Relaxed structures: P4/nmm CaHCl(001) on P4/nmm CaHBr(001)

1 cell of CaHCl(001) on 1 of CaHBr(001), with [010] along [100]; the film is strained by +0.9% and +0.9% in the plane and −1.0% along its normal. The learned potential PET-MAD placed the film on the substrate, for up to three pairs of terminations. DFT then relaxed up to 6 Å on each side of the interface, with the rest of the substrate held and the rest of the film rigid, and the same atoms of each slab alone.

The interface (6 Br, 12 Ca, 6 Cl and 12 H atoms), relaxed in r2SCAN+rVV10:
36
Lattice="3.8405 0 0 0 3.8405 0 0 0 56" pbc="T T F"
Br 1.919 0.004 7.21
Ca 3.839 1.923 8.566
H 3.84 0.002 9.854
H 1.914 1.922 9.853
Ca 1.914 0.002 11.147
Br 0 1.92 12.447
Br 1.92 0 15.118
Ca 0 1.92 16.43
H 0 0 17.723
H 1.92 1.92 17.723
Ca 1.92 0 19.016
Br 0 1.92 20.327
Br 1.92 0 22.998
Ca 0.001 1.92 24.304
H 0.002 0 25.601
H 1.922 1.92 25.601
Ca 1.922 0 26.891
Br 0.003 1.92 28.17
Cl 1.927 0.004 30.505
Ca 0.007 1.924 31.578
H 0.008 0.004 32.887
H 1.928 1.923 32.887
Ca 1.929 0.003 34.184
Cl 0.008 1.923 35.238
Cl 1.93 0.004 37.252
Ca 0.01 1.925 38.301
H 0.007 0.006 39.613
H 1.931 1.921 39.613
Ca 1.929 0.003 40.925
Cl 0.008 1.923 41.974
Cl 1.93 0.004 43.989
Ca 0.002 1.926 45.034
H 0.004 0.009 46.338
H 1.924 1.925 46.338
Ca 1.926 0.007 47.634
Cl 0.005 1.932 48.774

The slab of P4/nmm CaHBr(001) alone (6 Br, 6 Ca and 6 H atoms), relaxed in r2SCAN+rVV10:
18
Lattice="3.8405 0 0 0 3.8405 0 0 0 34.56" pbc="T T F"
Br 1.919 0.004 6.765
Ca 3.839 1.923 8.122
H 3.84 0.002 9.409
H 1.914 1.922 9.408
Ca 1.914 0.002 10.703
Br 0 1.92 12.003
Br 1.92 0 14.674
Ca 0 1.92 15.986
H 0 0 17.278
H 1.92 1.92 17.278
Ca 1.92 0 18.571
Br 0 1.92 19.883
Br 1.92 0 22.554
Ca 3.84 1.92 23.861
H 1.919 1.92 25.158
H 3.84 3.839 25.158
Ca 1.92 0 26.444
Br 0 1.918 27.795

The strained slab of P4/nmm CaHCl(001) alone (6 Ca, 6 Cl and 6 H atoms), relaxed in r2SCAN+rVV10:
18
Lattice="3.8405 0 0 0 3.8405 0 0 0 32" pbc="T T F"
Cl 1.926 0.007 6.843
Ca 0.015 1.924 7.977
H 0.009 0.001 9.275
H 1.931 1.923 9.276
Ca 1.931 0.001 10.575
Cl 0.012 1.921 11.62
Cl 1.934 0.003 13.635
Ca 0.014 1.923 14.684
H 0.011 0.005 15.996
H 1.935 1.919 15.995
Ca 1.933 0.001 17.308
Cl 0.012 1.921 18.357
Cl 1.934 0.003 20.372
Ca 0.006 1.924 21.417
H 0.008 0.007 22.72
H 1.929 1.923 22.721
Ca 1.93 0.006 24.017
Cl 0.009 1.931 25.157
